Relaxed structures from a DFT study of interstitial H in amorphous In-Ga oxide (In:Ga = 3:1)

They can include metastable forms and reference structures, such as a clean host or a free molecule. Learned potentials proposed many of the starting structures, and made any amorphous part.

A periodic cell (Ga18HIn54O108, charge +1), relaxed in HSE06:
181
Lattice="13.3473 0 0 0 13.3473 0 0 0 13.3473" pbc="T T T"
In 8.516 12.197 0.184
O 10.322 0.135 0.331
O 3.642 4.835 0.301
In 7.946 7.014 0.315
Ga 5.526 5.149 0.516
O 7.304 0.608 0.582
O 4.337 0.633 0.792
In 3.773 2.693 0.848
O 1.873 1.625 0.857
O 5.809 3.379 0.944
In 0.279 10.949 0.862
In 10.418 9.737 0.951
In 1.906 5.846 1.149
O 7.003 11.071 1.174
O 9.422 5.973 1.269
O 0.031 6.868 1.332
In 3.087 9.096 1.281
O 11.562 3.891 1.43
In 0.087 2.549 1.542
O 6.292 6.474 1.539
In 2.589 13.118 1.632
O 8.912 8.559 1.766
In 7.424 2.319 1.923
O 9.591 11.503 1.868
O 5.086 9.303 2.03
O 3.272 11.153 1.997
O 1.266 9.455 2.243
O 12.01 10.062 2.197
Ga 10.467 13.307 2.229
O 3.112 7.165 2.264
O 11.876 1.317 2.419
O 1.024 4.422 2.434
O 0.781 12.261 2.486
O 9.146 1.177 2.76
In 12.451 5.335 2.807
Ga 9.579 7.08 2.765
In 8.034 10.313 2.898
O 3.638 2.998 2.968
O 8.441 3.814 3.029
In 12.998 8.286 2.969
In 5.073 11.296 3.051
In 10.38 2.789 3.23
O 11.324 7.069 3.181
In 5.574 7.544 3.154
O 0.999 1.893 3.433
O 3.909 13.273 3.497
O 6.337 1.614 3.626
O 11.385 12.474 3.711
Ga 4.526 1.658 3.78
In 1.851 10.856 3.776
O 6.868 11.813 3.825
In 13.163 0.31 3.875
Ga 7.599 5.114 4.027
O 6.894 8.944 3.996
Ga 11.433 10.686 3.989
O 5.828 5.617 4.138
O 8.467 6.747 4.142
In 1.972 3.5 4.227
O 11.805 3.902 4.178
In 2.452 7.094 4.231
O 0.423 6.642 4.269
O 9.696 10.025 4.27
O 12.839 9.661 4.643
O 3.833 10.905 4.773
O 4.31 7.742 4.94
In 7.094 0.195 4.964
O 2.038 9.077 5.064
O 1.481 12.503 5.117
O 2.814 5.243 5.174
O 3.882 1.704 5.581
O 10.104 2.188 5.568
O 7.966 4.583 5.735
In 3.578 12.87 5.673
O 12.484 0.84 5.821
In 7.558 8.18 5.756
Ga 3.972 9.384 5.813
Ga 9.32 10.963 5.806
O 8.784 12.705 5.835
In 4.771 5.713 5.96
In 12.008 3.086 6.129
O 0.725 3.612 6.086
Ga 8.591 2.972 6.189
In 0.323 5.757 6.243
Ga 0.54 9.21 6.15
O 11.038 11.291 6.306
O 5.588 12.802 6.315
In 10.629 0.181 6.549
O 7.191 1.79 6.466
O 11.662 5.373 6.589
O 5.741 9.54 6.558
O 6.34 6.893 6.889
O 8.306 9.95 6.931
In 0.484 12.735 6.913
O 0.425 7.684 7.142
In 5.005 2.25 7.205
O 8.989 7.165 7.231
O 0.378 10.602 7.308
O 5.478 4.274 7.437
Ga 10.732 6.569 7.548
In 6.488 11.293 7.478
In 7.713 5.446 7.638
O 3.338 9.332 7.583
O 3.883 6.482 7.843
O 2.702 12.403 7.766
O 0.995 1.106 8.039
O 8.74 3.555 7.979
O 11.255 8.313 8.14
O 0.983 5.235 8.191
In 5.18 8.3 8.22
In 11.821 10.672 8.173
O 12.119 12.76 8.178
O 11.9 2.704 8.27
In 1.294 3.2 8.285
O 9.678 0.773 8.355
In 7.776 1.516 8.569
O 3.225 2.276 8.637
In 9.021 8.87 8.673
Ga 3.239 10.816 8.671
Ga 2.333 6.271 8.812
O 5.786 1.425 8.911
O 5.037 11.097 9.01
O 7.438 12.519 8.978
Ga 2.468 0.453 9.063
O 10.378 5.616 9.158
In 13.11 8.003 9.189
O 7.018 8.802 9.221
In 4.997 5.237 9.327
In 12.661 0.993 9.446
In 10.362 3.497 9.42
O 10.09 10.693 9.43
O 7.095 5.82 9.631
O 1.671 7.628 9.8
In 9.495 12.643 9.816
O 3.015 4.966 9.973
O 12.748 9.964 10.06
O 4.681 7.54 10.211
O 0.51 2.646 10.304
O 2.503 10.34 10.274
In 5.699 12.617 10.275
O 3.693 0.177 10.422
O 8.525 2.686 10.388
O 1.003 13.181 10.402
In 4.539 2.146 10.523
O 9.642 8.197 10.555
Ga 10.478 6.565 10.742
O 11.177 0.313 10.758
O 5.58 3.882 10.772
O 12.296 6.99 10.904
In 6.681 7.579 10.851
In 2.919 8.44 11.235
In 10.98 9.736 11.21
In 7.559 4.418 11.274
In 0.894 11.196 11.279
O 11.179 3.729 11.467
O 6.063 1.045 11.589
O 8.489 12.939 11.573
Ga 12.879 3.177 11.783
In 2.384 4.603 11.845
O 9.277 5.74 11.892
O 3.086 2.558 12.013
In 8.141 1.523 12.11
In 1.679 0.919 12.151
O 5.662 11.778 12.244
O 6.541 5.883 12.415
H 8.605 9.731 12.365
Ga 11.702 0.044 12.495
O 1.915 6.717 12.491
O 7.278 8.647 12.515
O 9.338 10.386 12.512
O 12.344 11.608 12.565
O 12.921 1.488 12.734
In 13.312 7.639 12.682
O 1.063 9.497 12.702
O 4.053 8.983 12.831
O 0.643 4.137 12.888
O 11.518 8.699 12.928
Ga 5.688 0.052 13.135
O 1.65 12.327 13.076
O 8.413 3.267 13.175
In 10.159 4.412 13.333
In 5.806 9.947 13.315

A periodic cell (Ga18HIn54O108, charge +1), relaxed in r2SCAN:
181
Lattice="13.3473 0 0 0 13.3473 0 0 0 13.3473" pbc="T T T"
In 10.202 4.481 0.019
In 5.815 9.814 0.009
O 10.421 0.303 0.171
O 3.654 4.848 0.334
In 8.001 6.97 0.308
O 7.46 0.589 0.443
Ga 5.544 5.099 0.533
O 4.431 0.622 0.825
In 3.758 2.67 0.825
In 10.458 9.883 0.802
O 1.882 1.555 0.922
O 5.827 3.308 0.869
In 0.28 10.924 0.953
In 1.847 5.751 1.174
In 3.001 9.017 1.224
O 9.484 5.999 1.33
In 0.062 2.552 1.4
O 13.323 6.804 1.365
O 6.849 10.98 1.364
O 11.56 3.881 1.46
In 2.706 12.988 1.532
O 6.407 6.319 1.608
O 9.514 11.633 1.735
In 7.49 2.304 1.795
O 8.987 8.636 1.756
O 5.012 9.039 1.944
O 3.395 11.061 2.075
Ga 10.437 13.312 2.077
O 11.961 10.028 2.225
O 3.045 7.091 2.257
O 1.26 9.422 2.312
O 11.981 1.316 2.43
O 0.982 4.284 2.493
O 0.839 12.249 2.517
O 9.186 1.192 2.703
In 12.432 5.326 2.844
Ga 9.585 7.175 2.782
O 3.638 3.124 2.937
In 8.163 10.344 2.896
O 8.443 3.804 3.027
In 12.944 8.268 2.988
In 5.274 10.876 3.099
In 10.392 2.791 3.229
In 5.603 7.429 3.154
O 11.289 7.04 3.339
O 3.582 0.167 3.499
O 6.332 1.589 3.505
H 2.063 1.166 3.611
O 11.323 12.457 3.626
O 1.248 1.704 3.737
Ga 4.539 1.754 3.716
In 1.927 10.86 3.785
In 13.111 0.215 3.874
O 6.75 9.062 3.932
Ga 7.601 5.119 4
Ga 11.442 10.683 4.024
O 6.937 11.756 3.962
O 8.313 6.85 4.055
O 11.879 3.83 4.178
O 5.799 5.54 4.186
In 2.449 7.158 4.235
In 2.049 3.569 4.313
O 0.429 6.635 4.26
O 9.713 9.998 4.296
O 12.853 9.662 4.672
O 3.896 10.942 4.784
In 7.107 0.238 4.904
O 4.322 7.773 4.955
O 2.07 9.12 5.139
O 1.429 12.455 5.162
O 2.762 5.326 5.266
O 3.876 1.875 5.516
O 10.105 2.207 5.562
In 3.547 12.949 5.59
O 8.087 4.66 5.714
In 7.483 8.251 5.7
O 12.479 0.821 5.832
Ga 9.311 11.001 5.796
O 8.786 12.746 5.843
Ga 3.945 9.421 5.866
In 4.752 5.755 6.004
In 11.996 3.117 6.146
O 0.734 3.613 6.121
Ga 8.594 3.007 6.184
In 0.341 5.785 6.243
Ga 0.54 9.249 6.185
O 11.064 11.3 6.257
O 5.537 12.948 6.268
O 7.192 1.828 6.42
O 11.658 5.371 6.549
In 10.599 0.217 6.551
O 5.722 9.585 6.564
O 6.324 6.954 6.897
O 8.274 9.965 6.869
In 0.403 12.715 6.946
In 5.077 2.299 7.129
O 8.968 7.169 7.178
O 0.441 7.709 7.151
O 0.37 10.617 7.381
In 6.419 11.387 7.387
O 5.552 4.333 7.455
Ga 10.7 6.555 7.508
In 7.679 5.459 7.639
O 3.372 9.43 7.674
O 2.765 12.455 7.706
O 3.853 6.511 7.852
O 8.684 3.539 7.997
O 0.906 1.044 8.144
O 11.237 8.299 8.109
O 0.879 5.29 8.244
In 11.78 10.602 8.17
O 11.976 2.762 8.293
In 1.167 3.234 8.324
In 5.166 8.314 8.257
O 11.986 12.74 8.256
O 9.713 0.915 8.359
O 3.216 2.371 8.46
In 7.749 1.556 8.617
In 8.957 8.856 8.595
Ga 2.589 0.621 8.782
Ga 2.306 6.266 8.809
Ga 3.294 10.934 8.766
O 7.569 12.534 8.758
O 5.727 1.406 8.872
O 10.345 5.582 9.11
O 5.088 11.293 9.085
In 13.066 7.938 9.203
O 6.974 8.849 9.234
In 10.332 3.473 9.409
In 4.998 5.247 9.382
O 10.02 10.649 9.351
In 12.548 1.002 9.505
O 7.121 5.748 9.665
In 9.564 12.643 9.707
O 1.656 7.633 9.801
O 2.98 4.928 9.937
O 12.641 9.886 10.115
O 4.715 7.473 10.245
O 0.529 2.629 10.341
O 2.45 10.396 10.295
In 6.211 12.504 10.387
O 3.057 0.356 10.495
In 4.436 2.078 10.51
O 8.599 2.612 10.464
O 9.499 8.076 10.474
Ga 10.433 6.495 10.722
O 5.531 3.802 10.761
In 6.803 7.518 10.829
O 10.92 0.577 10.88
O 12.265 6.871 10.875
O 0.172 13.082 10.945
In 2.92 8.43 11.206
In 10.779 9.634 11.185
In 0.771 11.088 11.349
O 8.321 12.962 11.344
In 7.506 4.214 11.375
O 5.806 0.883 11.476
O 11.183 3.742 11.471
Ga 12.9 3.236 11.786
In 2.426 4.644 11.861
O 9.251 5.715 11.921
In 1.665 0.878 12.092
O 3.064 2.613 12.071
In 9.08 1.392 12.21
O 6.562 5.767 12.437
O 6.036 11.715 12.368
Ga 11.932 13.326 12.386
O 1.905 6.718 12.509
O 9.449 10.544 12.458
O 7.202 8.517 12.559
In 13.254 7.581 12.68
O 12.932 1.599 12.797
O 3.981 9.105 12.775
O 1.033 9.433 12.781
O 12.258 11.517 12.809
O 0.646 4.191 12.942
O 11.42 8.543 12.881
Ga 5.783 0.129 13.122
O 1.695 12.253 13.098
O 8.564 3.165 13.228
In 8.265 11.987 13.327

A periodic cell (Ga18HIn54O108, charge +1), relaxed in HSE06:
181
Lattice="13.3473 0 0 0 13.3473 0 0 0 13.3473" pbc="T T T"
In 10.183 4.48 0.004
In 5.808 9.792 0.013
O 10.456 0.328 0.157
In 7.964 6.947 0.301
O 3.64 4.838 0.359
O 7.449 0.575 0.457
Ga 5.534 5.085 0.551
O 4.414 0.619 0.816
In 10.443 9.866 0.797
O 1.87 1.569 0.942
In 3.75 2.663 0.853
O 5.815 3.302 0.91
In 0.291 10.938 0.945
In 1.844 5.779 1.172
In 0.043 2.583 1.334
O 9.453 6.001 1.308
In 3.015 9.028 1.261
O 6.871 10.935 1.34
O 11.551 3.91 1.439
O 13.327 6.815 1.359
O 6.358 6.355 1.59
In 2.7 13.003 1.554
O 9.517 11.636 1.716
In 7.482 2.288 1.816
O 8.989 8.638 1.76
O 5.014 9.052 1.982
Ga 10.447 13.317 2.049
O 3.395 11.073 2.08
O 11.968 10.018 2.186
O 3.007 7.112 2.27
O 1.258 9.445 2.303
O 12.018 1.358 2.416
O 0.971 4.29 2.468
O 0.847 12.251 2.523
O 9.221 1.22 2.656
In 12.428 5.331 2.833
Ga 9.585 7.167 2.765
In 8.161 10.346 2.894
O 3.642 3.097 2.968
O 8.434 3.797 3.03
In 12.956 8.271 2.977
In 5.261 10.895 3.093
In 10.395 2.807 3.206
In 5.632 7.445 3.179
O 11.3 7.045 3.288
O 3.601 0.147 3.514
O 6.343 1.561 3.528
O 11.364 12.463 3.561
H 2.103 1.152 3.71
Ga 4.55 1.733 3.745
In 13.123 0.247 3.848
O 1.295 1.69 3.833
In 1.932 10.868 3.788
O 6.922 11.771 3.898
Ga 7.621 5.113 4.024
O 6.792 9.044 3.956
Ga 11.447 10.691 3.952
O 8.351 6.829 4.066
O 11.834 3.866 4.175
O 5.827 5.568 4.197
In 2.446 7.157 4.249
In 2.021 3.598 4.273
O 0.432 6.632 4.268
O 9.725 10.042 4.275
O 12.826 9.661 4.651
O 3.898 10.92 4.779
In 7.082 0.203 4.936
O 4.313 7.772 4.959
O 2.054 9.12 5.133
O 2.792 5.314 5.231
O 1.459 12.441 5.172
O 3.943 1.79 5.555
O 10.101 2.214 5.58
In 3.572 12.918 5.609
O 8.074 4.635 5.735
In 7.493 8.24 5.723
O 12.462 0.805 5.8
Ga 9.326 11.002 5.796
O 8.801 12.746 5.796
Ga 3.948 9.415 5.871
In 4.756 5.761 5.999
In 11.974 3.135 6.136
O 0.702 3.642 6.097
Ga 8.583 2.986 6.21
Ga 0.515 9.258 6.167
In 0.315 5.805 6.256
O 11.051 11.326 6.29
O 5.562 12.849 6.274
O 7.184 1.807 6.444
In 10.592 0.222 6.554
O 11.653 5.383 6.569
O 5.726 9.563 6.583
O 6.328 6.942 6.895
O 8.291 9.953 6.863
In 0.391 12.73 6.914
O 0.414 7.726 7.15
In 5.083 2.316 7.154
O 8.962 7.162 7.199
O 5.537 4.338 7.447
O 0.346 10.632 7.353
In 6.418 11.34 7.436
Ga 10.696 6.563 7.529
In 7.675 5.457 7.643
O 3.384 9.434 7.675
O 2.788 12.459 7.725
O 3.868 6.503 7.869
O 8.662 3.534 8.019
O 0.912 1.053 8.109
O 11.233 8.3 8.12
O 0.944 5.281 8.211
In 11.781 10.639 8.178
O 12.012 12.762 8.243
O 9.667 0.859 8.349
O 11.913 2.736 8.267
In 1.182 3.231 8.276
In 5.163 8.3 8.259
O 3.211 2.384 8.456
In 7.74 1.546 8.636
In 8.967 8.86 8.601
Ga 2.583 0.633 8.774
Ga 2.323 6.277 8.839
Ga 3.291 10.931 8.772
O 7.547 12.492 8.803
O 5.726 1.413 8.879
O 10.347 5.579 9.119
O 5.082 11.265 9.118
In 13.067 7.974 9.205
O 6.984 8.826 9.221
In 10.323 3.48 9.413
In 4.998 5.222 9.374
O 10.025 10.66 9.356
In 12.561 1.008 9.487
O 7.092 5.752 9.663
In 9.543 12.635 9.729
O 1.651 7.647 9.809
O 3.006 4.972 9.988
O 12.633 9.908 10.107
O 4.7 7.518 10.25
O 0.5 2.662 10.273
O 2.437 10.404 10.3
In 6.199 12.469 10.411
O 3.042 0.389 10.489
In 4.439 2.064 10.529
O 8.605 2.603 10.473
O 9.519 8.086 10.468
O 5.551 3.773 10.73
Ga 10.439 6.503 10.721
In 6.77 7.517 10.816
O 10.932 0.562 10.856
O 12.266 6.9 10.871
O 0.2 13.098 10.929
In 2.907 8.456 11.219
In 10.782 9.634 11.181
In 0.763 11.104 11.348
In 7.507 4.205 11.368
O 8.326 12.965 11.373
O 5.782 0.84 11.477
O 11.18 3.746 11.461
Ga 12.901 3.244 11.737
In 2.43 4.637 11.884
O 9.251 5.708 11.906
In 1.682 0.868 12.108
O 3.068 2.611 12.087
In 9.085 1.386 12.223
O 6.558 5.724 12.448
O 6.031 11.697 12.383
Ga 11.949 13.339 12.359
O 1.89 6.712 12.519
O 9.468 10.554 12.456
O 7.171 8.483 12.552
In 13.256 7.598 12.677
O 12.955 1.611 12.752
O 3.966 9.095 12.807
O 1.022 9.446 12.757
O 12.3 11.547 12.795
O 0.636 4.179 12.913
O 11.431 8.564 12.871
Ga 5.778 0.117 13.134
O 1.71 12.27 13.111
O 8.563 3.155 13.219
In 8.255 11.97 13.329

A periodic cell (Ga18HIn54O108, charge +1), relaxed in r2SCAN:
181
Lattice="13.3473 0 0 0 13.3473 0 0 0 13.3473" pbc="T T T"
In 10.181 4.494 0.009
In 5.817 9.833 0.043
O 10.411 0.284 0.153
O 3.643 4.839 0.335
In 7.984 6.994 0.308
O 7.443 0.603 0.434
Ga 5.532 5.12 0.546
O 4.393 0.619 0.766
In 3.761 2.671 0.816
In 10.427 9.867 0.83
O 5.824 3.329 0.877
In 0.277 10.908 0.92
O 1.855 1.581 1.048
In 1.863 5.771 1.19
In 13.341 2.618 1.327
O 9.467 6.01 1.314
In 3.042 9.01 1.259
O 13.334 6.806 1.367
O 6.828 11.064 1.369
O 11.543 3.912 1.453
In 2.683 12.986 1.507
O 6.363 6.384 1.59
In 7.493 2.313 1.79
O 8.95 8.629 1.76
O 9.499 11.628 1.756
O 5.032 9.155 2.02
O 3.313 11.06 2.007
Ga 10.438 13.307 2.072
O 11.962 10.041 2.214
O 3.082 7.093 2.276
O 1.251 9.405 2.277
O 11.974 1.328 2.392
O 1.001 4.296 2.486
O 0.831 12.245 2.49
O 9.188 1.193 2.686
Ga 9.583 7.168 2.778
H 1.74 1.623 2.865
O 3.637 3.025 2.932
In 12.449 5.334 2.857
In 8.095 10.332 2.913
O 8.453 3.811 3.012
In 12.942 8.278 2.979
In 5.17 11.179 3.034
In 10.388 2.79 3.224
In 5.605 7.487 3.173
O 11.296 7.051 3.315
O 3.929 13.278 3.438
O 6.376 1.621 3.526
O 11.338 12.474 3.616
O 1.248 1.735 3.702
Ga 4.567 1.668 3.693
In 13.131 0.235 3.836
In 1.88 10.832 3.779
Ga 7.607 5.11 4.003
O 6.838 8.993 3.983
Ga 11.438 10.7 4.02
O 6.907 11.747 3.993
O 8.392 6.794 4.097
O 11.864 3.84 4.176
O 5.813 5.561 4.167
In 2.454 7.138 4.248
In 2.084 3.543 4.335
O 0.428 6.633 4.267
O 9.71 10.009 4.273
O 12.881 9.695 4.649
O 3.862 10.913 4.763
In 7.117 0.235 4.912
O 4.322 7.753 4.971
O 2.063 9.094 5.126
O 1.44 12.469 5.123
O 2.788 5.299 5.256
O 3.853 1.817 5.475
O 10.1 2.199 5.554
In 3.548 12.918 5.566
O 8.042 4.632 5.725
In 7.536 8.198 5.729
O 12.487 0.826 5.798
Ga 3.964 9.411 5.847
Ga 9.309 10.978 5.793
O 8.79 12.727 5.841
In 4.772 5.739 5.993
In 11.993 3.111 6.135
O 0.734 3.607 6.115
Ga 8.59 2.994 6.186
In 0.325 5.782 6.245
Ga 0.544 9.241 6.18
O 11.071 11.283 6.229
O 5.533 12.95 6.278
O 7.193 1.81 6.429
In 10.604 0.208 6.53
O 11.646 5.366 6.548
O 5.726 9.571 6.574
O 6.322 6.931 6.914
O 8.287 9.952 6.892
In 0.405 12.712 6.912
In 5.065 2.257 7.097
O 0.429 7.707 7.149
O 8.958 7.156 7.203
O 5.532 4.295 7.441
O 0.369 10.62 7.363
In 6.418 11.374 7.375
Ga 10.695 6.551 7.514
In 7.67 5.439 7.656
O 3.361 9.415 7.653
O 2.755 12.439 7.686
O 3.845 6.483 7.852
O 8.68 3.531 7.997
O 0.9 1.041 8.114
O 11.233 8.294 8.103
O 0.874 5.29 8.238
In 11.774 10.595 8.152
O 11.98 12.737 8.214
O 9.703 0.906 8.343
O 11.959 2.759 8.28
In 1.178 3.234 8.308
In 5.153 8.299 8.253
O 3.211 2.361 8.43
In 7.736 1.543 8.617
In 8.945 8.854 8.631
Ga 3.291 10.917 8.742
Ga 2.581 0.611 8.751
Ga 2.299 6.265 8.82
O 7.557 12.527 8.757
O 5.713 1.41 8.864
O 10.339 5.582 9.115
O 5.081 11.28 9.069
In 13.054 7.929 9.205
O 6.959 8.812 9.255
In 10.318 3.469 9.405
In 4.97 5.207 9.359
O 10.027 10.655 9.356
In 12.534 0.995 9.466
O 7.082 5.727 9.674
In 9.549 12.641 9.697
O 1.644 7.63 9.813
O 2.949 4.901 9.937
O 12.64 9.886 10.095
O 4.662 7.469 10.24
O 0.527 2.619 10.312
O 2.457 10.4 10.286
In 6.196 12.486 10.379
O 3.049 0.358 10.467
In 4.42 2.066 10.504
O 8.575 2.609 10.458
O 9.537 8.099 10.491
Ga 10.429 6.502 10.725
O 5.487 3.799 10.788
O 10.913 0.578 10.86
O 12.265 6.858 10.884
In 6.716 7.497 10.857
O 0.163 13.077 10.894
In 2.893 8.449 11.228
In 10.798 9.664 11.207
In 0.76 11.089 11.309
O 8.315 12.957 11.345
In 7.48 4.211 11.373
O 5.805 0.878 11.456
O 11.16 3.717 11.46
Ga 12.882 3.223 11.739
In 2.404 4.634 11.867
O 9.237 5.713 11.906
In 1.646 0.869 12.052
O 3.023 2.585 12.087
In 9.071 1.396 12.197
O 6.549 5.771 12.439
O 6.004 11.71 12.355
Ga 11.921 13.316 12.359
O 1.891 6.695 12.518
O 9.441 10.54 12.478
O 7.182 8.532 12.555
In 13.251 7.576 12.682
O 1.043 9.43 12.727
O 12.942 1.581 12.762
O 4.01 9.034 12.804
O 12.264 11.508 12.761
O 0.606 4.162 12.926
O 11.433 8.562 12.9
Ga 5.778 0.123 13.101
O 1.675 12.287 13.065
O 8.556 3.166 13.22
In 8.284 12.01 13.339

A periodic cell (Ga18HIn54O108, charge +1), relaxed in HSE06:
181
Lattice="13.3473 0 0 0 13.3473 0 0 0 13.3473" pbc="T T T"
In 10.164 4.489 -0.001
In 5.808 9.814 0.048
O 10.444 0.313 0.142
In 7.949 6.978 0.308
O 7.433 0.589 0.447
O 3.631 4.828 0.358
Ga 5.523 5.106 0.56
O 4.383 0.618 0.761
In 3.755 2.664 0.847
In 10.419 9.855 0.821
O 5.814 3.322 0.913
In 0.289 10.921 0.917
O 1.851 1.595 1.089
In 1.86 5.799 1.191
In 13.331 2.635 1.284
O 9.435 6.009 1.294
In 3.054 9.02 1.297
O 6.853 11.019 1.345
O 11.54 3.934 1.433
O 13.338 6.82 1.364
In 2.681 12.995 1.52
O 6.316 6.414 1.573
O 9.508 11.632 1.735
In 7.485 2.297 1.812
O 8.957 8.628 1.76
O 5.036 9.164 2.05
O 3.317 11.07 2.014
Ga 10.448 13.315 2.048
O 11.968 10.031 2.181
O 3.048 7.112 2.291
O 1.251 9.427 2.273
O 12.001 1.362 2.385
O 0.991 4.31 2.466
O 0.842 12.248 2.494
O 9.218 1.218 2.646
In 12.445 5.337 2.847
Ga 9.584 7.159 2.762
H 1.72 1.652 2.862
In 8.096 10.33 2.909
O 3.644 3.011 2.966
O 8.444 3.802 3.018
In 12.951 8.28 2.971
In 5.159 11.191 3.036
In 10.389 2.804 3.206
In 5.624 7.499 3.192
O 11.307 7.052 3.267
O 3.938 13.263 3.446
O 6.38 1.587 3.544
O 11.374 12.477 3.559
Ga 4.569 1.649 3.72
O 1.282 1.732 3.732
In 13.139 0.261 3.818
In 1.886 10.842 3.781
O 6.899 11.755 3.936
Ga 7.628 5.106 4.027
O 6.883 8.967 3.997
Ga 11.439 10.704 3.955
O 8.433 6.774 4.108
O 11.825 3.869 4.172
O 5.843 5.591 4.18
In 2.053 3.579 4.296
O 0.43 6.629 4.278
In 2.448 7.142 4.263
O 9.717 10.048 4.255
O 12.848 9.686 4.633
O 3.861 10.896 4.761
In 7.094 0.2 4.939
O 4.311 7.755 4.975
O 2.044 9.099 5.121
O 1.459 12.462 5.131
O 2.815 5.293 5.226
O 3.908 1.743 5.511
O 10.095 2.206 5.575
In 3.567 12.892 5.581
O 8.036 4.611 5.746
In 7.548 8.185 5.747
O 12.47 0.813 5.773
Ga 9.32 10.98 5.793
O 8.802 12.728 5.802
Ga 3.966 9.408 5.854
In 4.776 5.748 5.988
In 11.974 3.127 6.126
O 0.707 3.63 6.092
Ga 8.579 2.974 6.214
Ga 0.517 9.249 6.164
In 0.306 5.801 6.262
O 11.056 11.306 6.26
O 5.556 12.859 6.28
O 7.184 1.79 6.448
In 10.595 0.213 6.537
O 11.649 5.375 6.571
O 5.729 9.552 6.59
O 6.329 6.92 6.91
O 8.302 9.939 6.885
In 0.391 12.723 6.885
In 5.072 2.269 7.113
O 8.957 7.149 7.222
O 0.407 7.722 7.152
O 0.343 10.633 7.337
O 5.517 4.294 7.422
In 6.415 11.334 7.419
Ga 10.697 6.558 7.534
In 7.672 5.441 7.66
O 3.372 9.418 7.654
O 2.776 12.444 7.698
O 3.87 6.473 7.879
O 8.658 3.526 8.02
O 0.905 1.047 8.082
O 11.233 8.294 8.115
O 0.949 5.279 8.208
In 11.771 10.628 8.159
O 11.999 12.758 8.202
O 9.657 0.854 8.338
O 11.9 2.732 8.257
In 1.19 3.229 8.264
In 5.154 8.287 8.257
O 3.205 2.374 8.423
In 7.726 1.533 8.636
In 8.951 8.856 8.636
Ga 2.578 0.623 8.737
Ga 3.286 10.916 8.746
O 7.536 12.487 8.8
O 5.711 1.421 8.866
Ga 2.323 6.277 8.857
O 10.342 5.575 9.122
O 5.074 11.254 9.098
In 13.059 7.965 9.21
O 6.97 8.783 9.247
In 4.974 5.158 9.338
In 10.311 3.473 9.411
O 10.028 10.663 9.358
In 12.544 1 9.451
O 7.047 5.728 9.668
In 9.531 12.633 9.721
O 1.638 7.64 9.827
O 2.986 4.944 9.992
O 12.629 9.908 10.088
O 0.5 2.646 10.252
O 4.643 7.544 10.251
O 2.436 10.412 10.284
In 6.185 12.446 10.403
O 3.041 0.387 10.454
In 4.426 2.048 10.523
O 8.581 2.6 10.469
O 9.556 8.103 10.482
Ga 10.436 6.505 10.722
O 10.927 0.563 10.84
O 5.512 3.765 10.761
In 6.676 7.492 10.849
O 12.267 6.886 10.88
O 0.189 13.09 10.876
In 2.885 8.485 11.238
In 10.796 9.656 11.199
In 0.746 11.104 11.308
In 7.485 4.204 11.368
O 8.323 12.959 11.374
O 5.785 0.834 11.454
O 11.162 3.715 11.453
Ga 12.887 3.226 11.702
In 2.409 4.629 11.894
O 9.241 5.699 11.89
In 1.662 0.858 12.051
O 3.024 2.577 12.106
In 9.073 1.39 12.212
Ga 11.936 13.332 12.34
O 6.546 5.737 12.447
O 5.998 11.693 12.37
O 1.879 6.69 12.533
O 9.463 10.551 12.473
O 7.149 8.5 12.551
O 12.972 1.587 12.729
In 13.255 7.591 12.68
O 1.027 9.446 12.707
O 3.985 9.05 12.835
O 12.306 11.542 12.758
O 0.602 4.151 12.899
O 11.446 8.582 12.889
Ga 5.774 0.111 13.111
O 1.692 12.309 13.073
O 8.554 3.156 13.213
In 8.277 11.992 13.342
